Relaxed point defects in Ba10V6O25 (P-6)

Each is one defect in a periodic cell, named by the atoms that it adds and removes. Nearby atoms may have rearranged, and its site needn't be the most stable one. Unless it was free, the lattice is the bulk crystal's, which may come from another functional.

One Ba vacancy (Ba19O50V12, charge -2), relaxed in r2SCAN+rVV10:
81
Lattice="5.2057 -9.0165 0 -5.2057 -9.0165 0 0 0 -15.6713" pbc="T T T"
O 1.818 -5.378 -15.628
O -1.419 -4.826 -15.58
O 2.067 -8.187 -14.441
O 0.884 -3.091 -14.354
O -3.03 -6.756 -14.348
Ba 0.123 -11.917 -13.74
Ba 0.049 -6.156 -13.681
O 2.957 -11.407 -13.166
O -0.832 -14.893 -13.13
O -2.299 -9.842 -13.122
V -1.685 -14.325 -11.755
O 1.454 -13.239 -11.76
O -1.57 -12.598 -11.758
V 2.957 -12.355 -11.756
O 0.126 -10.091 -11.754
V -1.38 -9.32 -11.756
O -1.215 -7.589 -11.756
Ba -3.815 -6.769 -11.753
O 1.824 -5.608 -11.753
O -0.897 -4.43 -11.754
Ba 1.24 -2.624 -11.756
O -0.831 -14.885 -10.375
O -2.305 -9.838 -10.392
O 2.951 -11.408 -10.346
Ba 0.123 -11.922 -9.771
Ba 0.047 -6.156 -9.826
O -3.026 -6.754 -9.161
O 0.885 -3.094 -9.159
O 2.065 -8.188 -9.067
O 1.815 -5.378 -7.879
O -1.419 -4.826 -7.926
Ba -1.082 -15.861 -7.811
O 0.939 -13.646 -7.786
O -1.839 -11.989 -7.814
Ba 3.866 -11.06 -7.828
Ba -2.803 -9.188 -7.781
O -0.375 -7.935 -7.824
V -2.903 -5.68 -7.824
V 1.785 -3.668 -7.818
O 1.043 -10.438 -7.715
V 1.165 -8.707 -7.739
O 5.19 -9.024 -7.186
O -2.814 -6.624 -6.387
O 0.912 -3.258 -6.392
O 1.931 -8.087 -6.319
Ba 0.015 -12.027 -5.888
Ba 0.008 -6.011 -5.912
O -0.825 -14.932 -5.266
O 2.982 -11.287 -5.267
O -2.095 -9.848 -5.262
V -1.74 -14.409 -3.918
O 1.507 -13.238 -3.919
O -1.785 -12.681 -3.92
V 2.982 -12.333 -3.919
O 0.34 -10.116 -3.919
V -1.186 -9.306 -3.918
Ba 2.64 -8.863 -3.916
O -1.033 -7.592 -3.917
Ba -3.771 -6.821 -3.916
O 1.893 -6.078 -3.917
O -0.834 -4.331 -3.918
Ba 1.189 -2.329 -3.917
O -0.825 -14.926 -2.567
O 2.981 -11.286 -2.57
O -2.092 -9.85 -2.573
Ba 0.015 -12.027 -1.951
Ba 0.008 -6.011 -1.924
O 1.93 -8.084 -1.517
O -2.813 -6.623 -1.449
O 0.914 -3.261 -1.447
O 5.19 -9.024 -0.694
O 0.94 -13.645 -0.05
O 1.044 -10.436 -0.124
Ba -2.806 -9.187 -0.061
V 1.165 -8.705 -0.097
Ba -1.08 -15.866 -0.031
O -1.838 -11.988 -0.025
Ba 3.869 -11.058 -0.016
O -0.376 -7.935 -0.011
V -2.903 -5.68 -0.012
V 1.787 -3.669 -0.02

One V vacancy (Ba20O50V11, charge -5), loosely relaxed in r2SCAN+rVV10:
81
Lattice="5.2057 -9.0165 0 -5.2057 -9.0165 0 0 0 -15.6713" pbc="T T T"
Ba -0.946 -15.752 -15.661
O 0.358 -13.589 -15.661
Ba 3.833 -11.127 -15.658
O 1.051 -10.379 -15.665
Ba -2.753 -8.71 -15.658
O 5.187 -9.042 -15.449
O 2.069 -8.121 -14.262
O 0.974 -3.02 -14.15
Ba -0.071 -12.075 -13.897
O -2.533 -6.789 -13.883
Ba -0.186 -5.91 -13.811
O 3.087 -11.159 -12.99
O -2.282 -9.694 -12.908
O -0.979 -15.472 -12.827
Ba -3.674 -6.892 -11.952
O -1.775 -12.817 -11.93
O 1.479 -13.194 -11.812
O 0.282 -10.236 -11.817
Ba 2.434 -8.811 -11.846
Ba 1.221 -2.414 -11.806
V -1.785 -14.523 -11.659
V 2.923 -12.268 -11.703
V -1.213 -9.394 -11.627
O 1.811 -6.086 -11.565
O -0.886 -4.25 -11.604
O -0.9 -7.728 -11.465
O 2.788 -11.264 -10.309
O -2.006 -10.082 -10.251
O -0.913 -14.745 -10.205
Ba -0.029 -12.096 -9.829
Ba -0.062 -5.975 -9.765
O 2.042 -8.252 -9.217
O -2.889 -6.676 -9.22
O 0.856 -3.206 -9.223
Ba -1.099 -15.864 -7.84
O 0.86 -13.684 -7.835
O -1.884 -12.048 -7.837
Ba 3.805 -11.061 -7.841
O 0.896 -10.447 -7.837
Ba -2.715 -9.193 -7.841
V 1.146 -8.743 -7.84
O -0.341 -7.885 -7.841
V -2.942 -5.666 -7.84
O 1.766 -5.42 -7.84
O -1.495 -4.734 -7.84
V 1.743 -3.703 -7.841
O 0.025 -0.042 -7.83
O 2.038 -8.245 -6.462
O -2.881 -6.678 -6.462
O 0.851 -3.208 -6.46
Ba -0.06 -5.978 -5.918
Ba -0.03 -12.096 -5.847
O -0.912 -14.748 -5.467
O 2.783 -11.258 -5.372
O -2.008 -10.087 -5.429
O -0.904 -7.731 -4.217
O 1.813 -6.082 -4.106
O -0.887 -4.248 -4.082
V -1.778 -14.535 -4.008
V 2.927 -12.259 -3.977
V -1.225 -9.396 -4.05
O 1.484 -13.187 -3.863
Ba 1.236 -2.445 -3.884
O 0.267 -10.239 -3.848
Ba 2.408 -8.811 -3.844
Ba -3.671 -6.879 -3.761
O -1.76 -12.83 -3.728
O -0.973 -15.502 -2.852
O -2.308 -9.686 -2.778
O 3.098 -11.149 -2.691
Ba -0.218 -5.908 -1.871
Ba -0.053 -12.081 -1.763
O -2.573 -6.799 -1.8
O 0.954 -2.967 -1.517
O 2.107 -8.15 -1.405
O -2.05 -11.63 -0.009
V 1.26 -8.663 -0.003
O -0.228 -7.87 -0.023
O 2.061 -5.178 -0.034
O -0.628 -4.449 -0.006
V 1.656 -3.518 -0.009

One V vacancy (Ba20O50V11, charge -4, atomic moments summing to 0.8 μB), loosely relaxed in r2SCAN+rVV10:
81
Lattice="5.2057 -9.0165 0 -5.2057 -9.0165 0 0 0 -15.6713" pbc="T T T"
Ba -1.018 -15.754 -15.662
Ba 3.839 -11.045 -15.652
O 0.262 -13.644 -15.634
O 1.104 -10.39 -15.648
O -1.295 -4.642 -15.637
O 5.189 -9.02 -15.412
O 2.025 -8.091 -14.252
O 0.823 -3.162 -14.26
Ba 0.052 -12.101 -13.872
O -2.488 -6.718 -13.883
Ba -0.147 -5.974 -13.771
O 3.053 -11.187 -13.02
O -2.277 -9.692 -12.944
O -0.958 -15.476 -12.838
O -1.745 -12.815 -11.973
Ba -3.661 -6.872 -11.933
O 1.514 -13.204 -11.761
O 0.289 -10.212 -11.816
Ba 2.469 -8.819 -11.828
Ba 1.258 -2.45 -11.845
V -1.756 -14.521 -11.673
V 2.958 -12.272 -11.704
V -1.212 -9.379 -11.654
O 1.836 -6.078 -11.572
O -0.842 -4.248 -11.635
O -0.901 -7.707 -11.5
O 2.853 -11.24 -10.333
O -2.02 -10.058 -10.285
O -0.878 -14.739 -10.225
Ba -0.014 -12.073 -9.82
Ba -0.045 -5.974 -9.759
O 2.05 -8.231 -9.218
O -2.877 -6.667 -9.231
O 0.882 -3.159 -9.235
Ba -1.094 -15.835 -7.839
O 0.877 -13.672 -7.833
O -1.861 -12.026 -7.839
Ba 3.829 -11.041 -7.842
O 0.931 -10.44 -7.831
Ba -2.718 -9.185 -7.847
O -5.178 -9.025 -7.833
V 1.16 -8.732 -7.84
O -0.334 -7.889 -7.849
V -2.931 -5.662 -7.846
O 1.772 -5.376 -7.847
O -1.482 -4.733 -7.843
V 1.757 -3.66 -7.845
O 2.035 -8.212 -6.457
O -2.863 -6.679 -6.47
O 0.877 -3.166 -6.454
Ba -0.04 -5.98 -5.932
Ba -0.025 -12.076 -5.849
O -0.901 -14.736 -5.442
O -2.014 -10.076 -5.402
O 2.838 -11.218 -5.348
O -0.899 -7.719 -4.187
O 1.821 -6.052 -4.078
O -0.846 -4.239 -4.063
V -1.754 -14.544 -3.974
V 2.955 -12.262 -3.987
V -1.242 -9.386 -4.019
O 1.523 -13.211 -3.939
Ba 2.404 -8.819 -3.859
Ba 1.29 -2.521 -3.851
O 0.245 -10.233 -3.813
Ba -3.681 -6.891 -3.829
O -1.703 -12.846 -3.637
O -0.959 -15.555 -2.85
O -2.357 -9.667 -2.764
O 3.037 -11.193 -2.655
Ba -0.243 -5.955 -1.904
Ba 0.136 -12.147 -1.767
O -2.58 -6.738 -1.838
O 2.098 -8.152 -1.397
O 0.774 -3.107 -1.409
O 1.931 -5.199 -0.053
O -2.011 -11.618 -0.032
V 1.249 -8.666 0.001
Ba -2.763 -8.602 -0.001
O -0.248 -7.889 -0.041
V 1.737 -3.503 -0.019

One interstitial O atom (Ba20O51V12, charge -2), loosely relaxed in r2SCAN+rVV10:
83
Lattice="5.2057 -9.0165 0 -5.2057 -9.0165 0 0 0 -15.6713" pbc="T T T"
Ba -1.072 -15.842 -15.655
Ba 3.849 -11.025 -15.656
Ba -2.793 -9.165 -15.658
O 0.887 -13.648 -15.602
O -1.879 -11.961 -15.603
O 0.977 -10.412 -15.606
V 1.153 -8.697 -15.639
V -2.927 -5.648 -15.637
V 1.755 -3.653 -15.638
O 5.196 -9.009 -14.99
O 1.914 -8.115 -14.209
O -2.806 -6.598 -14.207
O 0.867 -3.283 -14.21
Ba -0.009 -6.001 -13.75
Ba -0.007 -12.004 -13.72
O -0.851 -14.92 -13.104
O 2.937 -11.282 -13.106
O -2.117 -9.822 -13.106
V -1.766 -14.403 -11.755
O 1.48 -13.241 -11.753
O -1.821 -12.674 -11.756
V 2.951 -12.332 -11.755
O 0.311 -10.095 -11.754
V -1.216 -9.284 -11.755
Ba 2.604 -8.858 -11.755
O -1.048 -7.574 -11.755
Ba -3.797 -6.827 -11.753
O 1.873 -6.097 -11.755
O -0.86 -4.32 -11.756
Ba 1.162 -2.307 -11.755
O -0.852 -14.915 -10.402
O 2.941 -11.28 -10.407
O -2.119 -9.821 -10.405
Ba -0.008 -12.005 -9.789
Ba -0.009 -6.001 -9.761
O 1.915 -8.114 -9.302
O -2.807 -6.6 -9.301
O 0.869 -3.284 -9.302
O 5.196 -9.009 -8.52
Ba -1.072 -15.843 -7.854
O 0.887 -13.648 -7.907
O -1.879 -11.961 -7.907
Ba 3.85 -11.025 -7.857
O 0.978 -10.413 -7.907
Ba -2.795 -9.165 -7.853
V 1.153 -8.698 -7.874
V -2.926 -5.647 -7.873
V 1.756 -3.653 -7.873
O -0.356 -7.886 -7.777
O 1.8 -5.366 -7.774
O -1.459 -4.762 -7.771
O 2.12 -8.226 -6.542
O -3.012 -6.725 -6.544
O 0.863 -3.049 -6.542
Ba -0.007 -12.006 -5.891
Ba -0.004 -6.004 -5.833
O -0.84 -14.843 -5.303
O 2.864 -11.322 -5.305
O -2.036 -9.875 -5.304
O 0 -18.021 -3.923
V -1.732 -14.364 -3.92
O 1.431 -13.226 -3.916
O -1.785 -12.649 -3.92
V 2.895 -12.332 -3.921
O 0.335 -10.147 -3.917
V -1.179 -9.339 -3.92
Ba 2.765 -8.844 -3.921
O -0.999 -7.615 -3.92
Ba -3.848 -6.972 -3.92
O 1.891 -6.054 -3.921
O -0.913 -4.339 -3.922
Ba 1.07 -2.187 -3.921
O -0.842 -14.842 -2.535
O 2.872 -11.318 -2.539
O -2.04 -9.872 -2.537
Ba -0.002 -6.002 -2.008
Ba -0.009 -12.007 -1.947
O 2.122 -8.226 -1.298
O -3.016 -6.727 -1.292
O 0.864 -3.051 -1.299
O -0.356 -7.885 -0.066
O 1.8 -5.365 -0.065
O -1.46 -4.763 -0.071

One interstitial Ba atom (Ba21O50V12, charge +2), relaxed in r2SCAN+rVV10:
83
Lattice="5.2057 -9.0165 0 -5.2057 -9.0165 0 0 0 -15.6713" pbc="T T T"
V 1.71 -3.615 -15.66
O 0.845 -13.658 -15.591
O -1.915 -11.94 -15.585
Ba -2.749 -9.209 -15.481
O 1.716 -5.324 -15.487
Ba -1.215 -15.722 -15.356
O 1.883 -8.224 -14.379
O 0.755 -2.888 -14.447
O -2.942 -6.726 -14.345
Ba 0.132 -11.765 -13.774
Ba -0.119 -6.18 -13.766
O 2.887 -11.243 -13.322
O -2.061 -9.879 -13.07
O -0.901 -15.628 -12.765
O -1.647 -12.865 -12.129
O -0.876 -4.344 -11.995
V 3.027 -12.237 -11.929
O 1.518 -13.075 -11.758
Ba 2.593 -8.824 -11.827
O 1.804 -6.003 -11.756
Ba 1.286 -2.535 -11.834
V -1.756 -14.536 -11.722
O 0.296 -10.059 -11.656
V -1.253 -9.31 -11.666
O -1.148 -7.588 -11.675
Ba -3.702 -6.642 -11.686
O 3.299 -11.144 -10.648
O -2.179 -9.942 -10.38
O -0.963 -14.694 -10.224
Ba -0.031 -5.907 -9.855
Ba -0.108 -12.085 -9.825
O 2.02 -7.979 -9.368
O 0.883 -3.24 -9.334
O -3.121 -6.59 -9.17
O 1.043 -10.351 -8.17
V 1.128 -8.632 -8.077
O -0.413 -7.89 -8.065
Ba 3.818 -11.037 -7.974
O 5.108 -8.974 -8.046
Ba -2.876 -9.109 -7.875
O -1.484 -4.738 -7.922
V 1.739 -3.639 -7.904
O -1.918 -11.896 -7.847
V -2.966 -5.58 -7.804
O 1.813 -5.347 -7.841
Ba -1.08 -15.797 -7.738
O 0.877 -13.552 -7.605
O 1.864 -8.151 -6.58
O 0.784 -3.143 -6.562
O -2.801 -6.614 -6.431
Ba 0.006 -11.526 -6.082
Ba -0.002 -6.058 -6.058
O 2.586 -11.365 -5.321
O -2.108 -9.828 -5.289
O -0.728 -15.872 -4.752
O -1.18 -13.052 -4.293
O -0.872 -4.292 -4.178
Ba 2.276 -8.761 -4.143
Ba -3.316 -5.788 -4.075
Ba 1.555 -2.829 -4.111
O 1.931 -5.887 -3.965
V 3.363 -11.908 -3.903
V -1.421 -9.209 -3.855
O -1.181 -7.496 -3.914
V -1.568 -14.674 -3.846
O 0.08 -10.04 -3.712
O 4.275 -10.579 -3.279
O 2.188 -12.437 -2.787
Ba 0.341 -17.437 -2.566
O -2.473 -9.758 -2.597
O -0.937 -14.834 -2.27
Ba 0.061 -5.954 -1.964
Ba -0.243 -12.055 -1.884
O 2.084 -8.055 -1.505
O -3.087 -6.657 -1.485
O 0.958 -3.318 -1.511
O 1.058 -10.42 -0.277
O 5.126 -8.951 -0.304
Ba 3.774 -11.155 -0.228
V 1.166 -8.702 -0.194
O -0.385 -7.965 -0.23
O -1.507 -4.843 -0.07
V -3 -5.685 -0.045

One interstitial Ba atom (Ba21O50V12, charge +1, atomic moments summing to 0.9 μB), loosely relaxed in r2SCAN+rVV10:
83
Lattice="5.2057 -9.0165 0 -5.2057 -9.0165 0 0 0 -15.6713" pbc="T T T"
O 0.845 -13.668 -15.558
O -1.92 -11.944 -15.58
V 1.706 -3.625 -15.647
Ba -2.752 -9.208 -15.507
O 1.721 -5.334 -15.475
Ba -1.207 -15.73 -15.393
O 1.879 -8.218 -14.364
O 0.746 -2.903 -14.433
O -2.929 -6.733 -14.311
Ba 0.126 -11.769 -13.785
Ba -0.113 -6.178 -13.764
O 2.89 -11.248 -13.329
O -2.067 -9.872 -13.071
O -0.906 -15.615 -12.772
O -1.655 -12.857 -12.12
O -0.877 -4.344 -11.989
V 3.024 -12.238 -11.934
O 1.515 -13.08 -11.762
Ba 2.598 -8.822 -11.827
Ba 1.277 -2.526 -11.833
V -1.758 -14.531 -11.719
O 0.297 -10.057 -11.663
V -1.253 -9.308 -11.668
O -1.146 -7.587 -11.671
Ba -3.709 -6.649 -11.678
O 1.805 -6.002 -11.743
O 3.291 -11.145 -10.651
O -2.176 -9.939 -10.38
O -0.959 -14.698 -10.225
Ba -0.105 -12.083 -9.822
Ba -0.038 -5.905 -9.84
O 2.008 -7.97 -9.381
O 0.884 -3.253 -9.349
O -3.084 -6.586 -9.18
O 1.037 -10.344 -8.187
O 5.113 -8.959 -8.138
V 1.126 -8.627 -8.082
O -0.416 -7.887 -8.056
O -1.913 -11.895 -7.868
Ba 3.816 -11.026 -7.949
Ba -2.876 -9.11 -7.853
O -1.482 -4.729 -7.914
V 1.743 -3.637 -7.913
V -2.963 -5.574 -7.807
O 1.813 -5.347 -7.837
Ba -1.078 -15.798 -7.705
O 0.873 -13.549 -7.641
O 1.88 -8.158 -6.595
O 0.79 -3.119 -6.583
O -2.821 -6.604 -6.434
Ba 0.02 -11.518 -6.058
Ba -0.004 -6.051 -6.019
O 2.602 -11.315 -5.366
O -2.12 -9.85 -5.295
O -0.697 -15.887 -4.773
O -1.206 -13.043 -4.326
O -0.882 -4.341 -4.173
Ba 2.293 -8.776 -4.138
Ba 1.509 -2.847 -4.096
O 1.912 -5.905 -3.953
Ba -3.314 -5.753 -4.04
V -1.566 -14.685 -3.857
V 3.366 -11.893 -3.92
V -1.433 -9.219 -3.852
O -1.219 -7.496 -3.905
O 0.083 -10.035 -3.709
O 4.293 -10.529 -3.273
O 2.196 -12.433 -2.753
O -2.485 -9.783 -2.588
Ba -4.849 -8.424 -2.609
O -0.886 -14.848 -2.277
Ba 0.042 -5.949 -1.986
Ba -0.234 -12.077 -1.909
O 2.087 -8.063 -1.488
O 0.948 -3.331 -1.49
O -3.074 -6.668 -1.441
Ba 3.775 -11.155 -0.299
O 1.045 -10.415 -0.26
O 5.136 -8.956 -0.305
V 1.163 -8.698 -0.182
O -0.386 -7.956 -0.216
V -2.994 -5.689 -0.013
O -1.502 -4.845 -0.038

O in place of one Ba atom (Ba19O51V12, charge -2), loosely relaxed in r2SCAN+rVV10:
82
Lattice="5.2057 -9.0165 0 -5.2057 -9.0165 0 0 0 -15.6713" pbc="T T T"
Ba 3.872 -11.145 -15.586
O -0.37 -7.948 -15.608
O -1.46 -4.929 -15.444
O -3.342 -6.866 -14.493
O 2.088 -8.156 -14.397
O 0.999 -3.26 -14.401
Ba -0.129 -11.944 -13.776
Ba 0.26 -6.06 -13.715
O -2 -10.062 -13.287
O -0.938 -14.668 -13.117
O 3.66 -11.202 -12.872
O -1.331 -7.551 -12.174
O 1.529 -12.98 -12.045
V -1.645 -9.183 -11.854
Ba 1.393 -15.613 -11.818
Ba 1.085 -2.555 -11.806
V -1.711 -14.206 -11.651
V 3.108 -12.323 -11.711
O -0.948 -4.6 -11.66
O -1.631 -12.484 -11.581
O 1.828 -5.584 -11.609
O 0.11 -9.875 -11.499
O -3.179 -9.2 -11.025
O -0.737 -14.792 -10.362
O -0.675 -9.578 -10.258
O 2.985 -11.597 -10.182
Ba 0.007 -6.486 -9.875
Ba 0.326 -12.034 -9.733
O -2.851 -6.69 -9.243
O 0.974 -2.798 -9.138
O 2.107 -8.293 -8.99
O 1.766 -5.366 -8.14
Ba -2.776 -9.214 -8.043
O -1.764 -12.08 -7.931
O -1.314 -4.813 -7.914
V 1.827 -3.665 -7.932
Ba -1.074 -15.845 -7.835
V -2.786 -5.683 -7.841
O 1.014 -13.708 -7.733
Ba 3.96 -11.027 -7.739
O -0.311 -8.047 -7.695
O 1.179 -10.531 -7.567
V 1.237 -8.798 -7.634
O -5.098 -8.953 -7.234
O -2.672 -6.691 -6.461
O 1.054 -3.353 -6.419
O 2.041 -8.104 -6.268
Ba -0.114 -12.079 -5.908
Ba 0.116 -6.02 -5.943
O -2.036 -9.893 -5.385
O -0.852 -14.868 -5.307
O 3.431 -11.147 -5.066
O 1.582 -13.179 -4.148
Ba -3.703 -6.776 -4.06
O 0.354 -10.13 -3.961
V -1.176 -9.315 -4.024
O -1.001 -7.606 -4.014
Ba 1.196 -2.34 -3.988
V -1.723 -14.458 -3.889
V 3.077 -12.343 -3.889
O 1.916 -6.14 -3.879
O -0.809 -4.42 -3.863
O -1.785 -12.734 -3.81
Ba 2.668 -8.879 -3.826
O -2.14 -9.795 -2.691
O -0.756 -15.066 -2.614
O 2.886 -11.456 -2.443
Ba 0.13 -12.014 -2.002
Ba -0.032 -6.089 -1.931
O 1.902 -8.157 -1.467
O -2.816 -6.568 -1.524
O 0.825 -3.298 -1.499
O -0.047 -0.114 -0.626
O -1.845 -11.97 -0.232
V 1.817 -3.72 -0.167
O 0.935 -13.602 -0.075
Ba -2.799 -9.216 -0.14
O 1.907 -5.429 -0.146
Ba -1.02 -15.922 -0.009
O 1.055 -10.463 -0.003
V 1.164 -8.731 -0.022
V -2.971 -5.71 -0.035

O in place of one Ba atom (Ba19O51V12, charge -4), loosely relaxed in r2SCAN+rVV10:
82
Lattice="5.2057 -9.0165 0 -5.2057 -9.0165 0 0 0 -15.6713" pbc="T T T"
Ba -2.755 -9.26 -15.656
Ba 3.886 -11.133 -15.586
O -0.341 -7.963 -15.608
O -1.414 -4.917 -15.475
O 2.185 -8.205 -14.499
O -3.263 -6.861 -14.525
O 1.002 -3.212 -14.426
Ba -0.223 -11.94 -13.757
Ba 0.26 -6.148 -13.637
O -2.165 -10.128 -13.169
O -0.879 -14.796 -13.143
O 3.727 -11.222 -12.927
O 1.579 -12.961 -12.104
O 0.175 -10.041 -12.113
O -1.118 -7.618 -11.963
V 3.146 -12.32 -11.754
Ba -3.669 -6.727 -11.804
Ba 1.14 -2.333 -11.761
V -1.664 -14.384 -11.664
V -1.371 -9.34 -11.731
O -0.939 -4.626 -11.678
O -1.688 -12.667 -11.589
O 1.915 -5.908 -11.599
O -3.397 -9.076 -11.071
O -0.663 -14.922 -10.374
O 3.026 -11.566 -10.226
O -1.191 -9.798 -10.031
Ba 0.296 -11.826 -9.89
Ba -0.017 -6.407 -9.849
O -2.844 -6.592 -9.185
O 0.989 -2.781 -9.052
O 2.065 -8.222 -8.978
Ba -2.859 -9.143 -8.191
O 1.742 -5.355 -8.035
Ba -1.088 -15.789 -7.852
O -1.305 -4.717 -7.879
O 1.017 -13.568 -7.792
O -1.76 -12.13 -7.834
Ba 3.938 -10.972 -7.773
V -2.797 -5.56 -7.819
V 1.821 -3.65 -7.837
O -0.367 -7.996 -7.672
O 1.169 -10.46 -7.577
V 1.185 -8.731 -7.629
O -0.009 -17.915 -7.042
O -2.718 -6.526 -6.4
O 1.97 -8.038 -6.25
O 1.031 -3.325 -6.33
Ba -0.044 -12.042 -5.925
Ba 0.069 -5.983 -5.921
O -0.836 -14.862 -5.304
O -2.086 -9.85 -5.324
O 3.246 -11.224 -5.156
O 1.547 -13.236 -4.06
Ba -3.737 -6.853 -4.053
O 0.374 -10.107 -4.005
V -1.165 -9.303 -3.998
O -1.014 -7.59 -3.987
V -1.711 -14.422 -3.902
V 3.034 -12.363 -3.9
Ba 2.702 -8.877 -3.906
O 1.929 -6.103 -3.888
O -0.81 -4.386 -3.865
Ba 1.205 -2.31 -3.928
O -1.772 -12.697 -3.844
O -0.76 -15.016 -2.607
O -2.049 -9.818 -2.622
O 2.907 -11.404 -2.492
Ba 0.121 -11.993 -2.004
Ba -0.011 -6.092 -1.925
O -2.764 -6.56 -1.559
O 1.879 -8.178 -1.55
O 0.799 -3.37 -1.514
O 0.011 -0.118 -0.696
O -1.869 -11.991 -0.286
V 1.798 -3.744 -0.162
O 0.969 -13.617 -0.128
O 1.069 -10.478 -0.053
V 1.189 -8.751 -0.074
V -2.921 -5.703 -0.069
O 1.91 -5.453 -0.095
Ba -0.974 -15.918 -0.012

O in place of one Ba atom (Ba19O51V12, charge -3, atomic moments summing to 0.8 μB), loosely relaxed in r2SCAN+rVV10:
82
Lattice="5.2057 -9.0165 0 -5.2057 -9.0165 0 0 0 -15.6713" pbc="T T T"
O 2.116 -8.156 -14.472
O -2.82 -6.694 -14.335
O 0.93 -3.188 -14.332
Ba 0.262 -12.06 -13.848
Ba 0.108 -6.148 -13.758
O -0.767 -14.905 -13.173
O 3.05 -11.472 -13.196
O -2.53 -9.58 -12.961
O 0.154 -10.092 -12.083
O -1.577 -12.569 -11.913
V -1.651 -14.295 -11.835
O 1.541 -13.331 -11.838
V 3.027 -12.432 -11.796
V -1.298 -9.278 -11.778
Ba -3.807 -6.91 -11.815
O 1.889 -5.665 -11.817
O -0.795 -4.45 -11.783
Ba 1.231 -2.502 -11.799
O -1.082 -7.563 -11.716
O -0.804 -14.768 -10.415
O 2.97 -11.492 -10.368
O -1.929 -9.912 -10.306
Ba 0.157 -11.894 -9.931
Ba 0.137 -6.098 -9.856
O -2.821 -6.698 -9.309
O 0.945 -3.267 -9.309
O 2.119 -8.132 -9.201
O -5.046 -9.02 -8.937
O 0.984 -13.654 -7.969
O -1.769 -11.952 -7.963
Ba -1.046 -15.766 -7.93
Ba 3.908 -11.144 -7.946
O 1.17 -10.45 -7.887
Ba -2.645 -9.162 -7.863
V 1.277 -8.723 -7.859
V -2.846 -5.67 -7.943
O -1.356 -4.804 -7.901
V 1.868 -3.645 -7.918
O -0.279 -7.96 -7.846
O 1.912 -5.362 -7.821
O -2.9 -6.717 -6.583
O 0.971 -3.033 -6.593
O 2.168 -8.172 -6.499
Ba 0.111 -12.032 -5.955
Ba 0.081 -6.043 -5.936
O -0.752 -14.785 -5.435
O 2.935 -11.407 -5.436
O -1.858 -9.933 -5.428
O -5.074 -9.016 -4.541
O 1.973 -6.064 -4.055
V -1.656 -14.379 -4.035
O 1.546 -13.257 -3.95
O -1.708 -12.664 -3.977
V 3.02 -12.376 -4.024
O 0.454 -10.159 -3.967
V -1.063 -9.36 -4.017
Ba 2.897 -8.874 -4.008
O -0.903 -7.64 -4.038
Ba -3.753 -6.989 -3.996
O -0.797 -4.388 -4.046
Ba 1.164 -2.201 -4.002
O -0.771 -14.929 -2.674
O 3.095 -11.316 -2.681
O -1.979 -9.868 -2.661
Ba 0.069 -12.038 -2.017
Ba 0.108 -6.042 -2.049
O 2.085 -8.127 -1.53
O -2.752 -6.756 -1.45
O 0.972 -3.168 -1.429
O -5.12 -9.025 -0.157
Ba -1.021 -15.849 -0.078
O 1.019 -13.718 -0.14
Ba 3.928 -11.074 -0.055
O 1.13 -10.455 -0.144
V 1.259 -8.717 -0.138
O -0.278 -7.935 -0.1
V -2.795 -5.724 -0.083
O 1.861 -5.382 -0.064
O -1.327 -4.837 -0.073
O -1.78 -11.998 -0.007
Ba -2.69 -9.209 -0.045
V 1.834 -3.67 -0.039

O in place of one V atom (Ba20O51V11, charge -1), loosely relaxed in r2SCAN+rVV10:
82
Lattice="5.2057 -9.0165 0 -5.2057 -9.0165 0 0 0 -15.6713" pbc="T T T"
O 1.017 -10.462 -15.661
O -0.348 -7.946 -15.594
O 1.806 -5.417 -15.648
O -1.467 -4.777 -15.643
O 0.881 -3.13 -14.371
O 2.129 -8.256 -14.329
O -2.964 -6.723 -14.349
Ba -0.098 -12.035 -13.695
Ba -0.026 -5.971 -13.702
O -0.854 -14.985 -13.117
O -2.256 -9.828 -13.112
O 3.602 -11.042 -12.878
V -1.754 -14.48 -11.752
O 1.194 -12.937 -11.753
O -1.91 -12.763 -11.755
O 3.318 -11.83 -11.757
O 0.164 -10.096 -11.757
V -1.366 -9.292 -11.753
Ba 2.373 -8.82 -11.753
Ba -3.578 -6.262 -11.75
O -1.081 -7.589 -11.749
O 1.881 -6.189 -11.748
O -0.775 -4.424 -11.748
Ba 1.042 -2.418 -11.749
O 3.602 -11.038 -10.632
O -0.852 -14.977 -10.385
O -2.25 -9.835 -10.392
Ba -0.1 -12.034 -9.815
Ba -0.024 -5.972 -9.794
O 2.115 -8.245 -9.18
O -2.95 -6.719 -9.154
O 0.879 -3.144 -9.134
O -0.346 -7.941 -7.895
Ba -1.075 -15.866 -7.814
O 0.881 -13.671 -7.813
Ba 3.865 -11.081 -7.806
O 1.013 -10.46 -7.849
Ba -2.787 -9.183 -7.816
V 1.166 -8.742 -7.832
V -2.931 -5.667 -7.802
O 1.8 -5.417 -7.841
O -1.462 -4.783 -7.846
V 1.742 -3.704 -7.764
O -1.906 -11.997 -7.723
O -0.016 -0.036 -7.363
O 1.944 -8.194 -6.402
O -2.853 -6.646 -6.39
O 0.821 -3.304 -6.367
Ba 0.015 -12.032 -5.905
Ba -0.015 -6.06 -5.896
O -0.834 -14.987 -5.263
O 2.947 -11.304 -5.267
O -2.127 -9.868 -5.265
V -1.749 -14.457 -3.917
O 1.48 -13.257 -3.923
O -1.792 -12.732 -3.924
V 2.953 -12.359 -3.918
O 0.31 -10.142 -3.922
V -1.219 -9.336 -3.917
Ba 2.57 -8.897 -3.912
O -1.052 -7.625 -3.913
Ba -3.769 -6.823 -3.909
O 1.884 -6.143 -3.912
O -0.869 -4.361 -3.913
Ba 1.195 -2.399 -3.911
O -0.834 -14.967 -2.563
O 2.933 -11.309 -2.564
O -2.115 -9.875 -2.563
Ba 0.014 -12.034 -1.934
Ba -0.016 -6.059 -1.924
O 0.822 -3.316 -1.464
O 1.932 -8.188 -1.432
O -2.846 -6.641 -1.438
O -0.014 -0.035 -0.615
O -1.906 -11.992 -0.114
V 1.744 -3.704 -0.064
Ba -1.073 -15.875 -0.027
O 0.874 -13.674 -0.023
Ba 3.873 -11.07 -0.041
Ba -2.795 -9.18 -0.025
V 1.165 -8.744 0.001
V -2.934 -5.664 -0.024
